Relaxed surfaces of FeRu3 (P-6m2)

Miller indices refer to the conventional cell with roughly a = 2.7 Å, c = 8.5 Å. A slab's termination, or an adsorbate's site, needn't be the most stable one. Unless it was free, the lattice is the bulk crystal's, which may come from another functional.

A (0001) slab (4 Fe and 12 Ru atoms), relaxed in r2SCAN with the first 8 atoms held:
16
Lattice="2.6835 0 0 0 4.7009 0 0 0 29.05" pbc="T T F"
Fe 0 0.043 11.396
Fe 1.342 2.393 11.396
Ru 0 1.553 13.467
Ru 1.342 3.903 13.467
Ru 1.342 2.336 15.583
Ru 0 4.687 15.583
Ru 0 1.553 17.699
Ru 1.342 3.903 17.699
Ru 0 0 7.289
Ru 1.342 2.351 7.289
Ru 0 1.566 9.329
Ru 1.342 3.916 9.329
Fe 0 0.022 19.789
Fe 1.342 2.372 19.789
Ru 0 1.557 21.744
Ru 1.342 3.908 21.744

A (0001) slab (4 Fe and 12 Ru atoms), relaxed in r2SCAN with the first 8 atoms held:
16
Lattice="2.6835 0 0 0 4.7009 0 0 0 29.0953" pbc="T T F"
Ru 1.342 2.336 11.396
Ru 0 4.687 11.396
Ru 0 1.553 13.512
Ru 1.342 3.903 13.512
Fe 0 0.043 15.583
Fe 1.342 2.393 15.583
Ru 0 1.553 17.653
Ru 1.342 3.903 17.653
Fe 1.342 2.341 7.263
Fe 0 4.691 7.263
Ru 0 1.538 9.265
Ru 1.342 3.889 9.265
Ru 1.342 2.332 19.775
Ru 0 4.682 19.775
Ru 0 1.541 21.82
Ru 1.342 3.891 21.82

A (10-10) slab (6 Fe and 18 Ru atoms, net moment 0.7 μB), relaxed in r2SCAN with the first 8 atoms held:
24
Lattice="2.6835 0 0 0 8.3729 0 0 0 27.0132" pbc="T T F"
Ru 1.342 2.071 11.911
Ru 1.342 6.302 11.911
Ru 0 4.186 12.695
Fe 0 0 12.752
Ru 0 2.071 14.261
Ru 0 6.302 14.261
Ru 1.342 4.186 15.045
Fe 1.342 0 15.102
Ru 1.342 2.091 7.301
Ru 1.342 6.281 7.301
Fe 0 0 8.014
Ru 0 4.186 7.996
Ru 0 2.071 9.527
Ru 0 6.302 9.527
Ru 1.342 4.186 10.325
Fe 1.342 0 10.402
Ru 1.342 2.069 16.634
Ru 1.342 6.304 16.634
Fe 0 0 17.402
Ru 0 4.186 17.412
Ru 0 2.06 18.947
Ru 0 6.313 18.947
Fe 1.342 0 19.622
Ru 1.342 4.186 19.649

A (10-12) slab (6 Fe and 18 Ru atoms, net moment 0.1 μB), relaxed in r2SCAN with the first 8 atoms held:
24
Lattice="2.6835 0 0 0 9.6023 0 0 0 25.02" pbc="T T F"
Ru 0 8.246 11.309
Fe 1.342 3.473 11.359
Ru 0 1.256 11.639
Ru 1.342 6.018 11.661
Fe 0 4.624 13.408
Ru 1.342 9.397 13.359
Ru 1.342 2.407 13.689
Ru 0 7.168 13.711
Fe 1.342 1.226 7.285
Ru 0 5.931 7.303
Ru 1.342 3.74 7.612
Ru 0 8.582 7.567
Ru 1.342 7.089 9.241
Fe 0 2.318 9.321
Ru 1.342 0.087 9.561
Ru 0 4.872 9.586
Ru 0 0.951 15.438
Fe 1.342 5.764 15.459
Ru 0 3.557 15.74
Ru 1.342 8.32 15.788
Ru 1.342 2.094 17.419
Fe 0 6.901 17.482
Ru 1.342 4.734 17.696
Ru 0 9.478 17.722

A (10-11) slab (10 Fe and 30 Ru atoms), relaxed in r2SCAN with the first 16 atoms held:
40
Lattice="5.4129 0 0 1.3303 8.6912 0 0 0 24.7161" pbc="T T F"
Fe 2.79 6.811 10.605
Fe 5.496 6.811 10.605
Ru 1.394 4.615 10.771
Ru 4.101 4.615 10.771
Ru 1.41 2.16 11.7
Ru 4.116 2.16 11.7
Ru 1.394 8.605 11.881
Ru 4.101 8.605 11.881
Fe 1.459 6.186 12.85
Fe 4.166 6.186 12.85
Ru 2.77 3.99 13.016
Ru 5.477 3.99 13.016
Ru 2.786 1.535 13.945
Ru 5.492 1.535 13.945
Ru 2.77 7.98 14.126
Ru 5.477 7.98 14.126
Ru 1.381 3.386 7.288
Ru 4.087 3.386 7.288
Ru 2.733 1.182 7.484
Ru 5.44 1.182 7.484
Fe 1.343 7.392 8.419
Fe 4.05 7.392 8.419
Ru 2.729 5.229 8.541
Ru 5.436 5.229 8.541
Ru 2.739 2.77 9.431
Ru 5.445 2.77 9.431
Ru 1.387 0.525 9.614
Ru 4.094 0.525 9.614
Fe 2.906 5.579 15.046
Fe 5.613 5.579 15.046
Ru 1.45 3.351 15.283
Ru 4.157 3.351 15.283
Ru 1.447 0.906 16.193
Ru 4.153 0.906 16.193
Ru 1.417 7.401 16.314
Ru 4.124 7.401 16.314
Fe 1.679 5.025 17.147
Fe 4.386 5.025 17.147
Ru 2.815 2.767 17.397
Ru 5.522 2.767 17.397
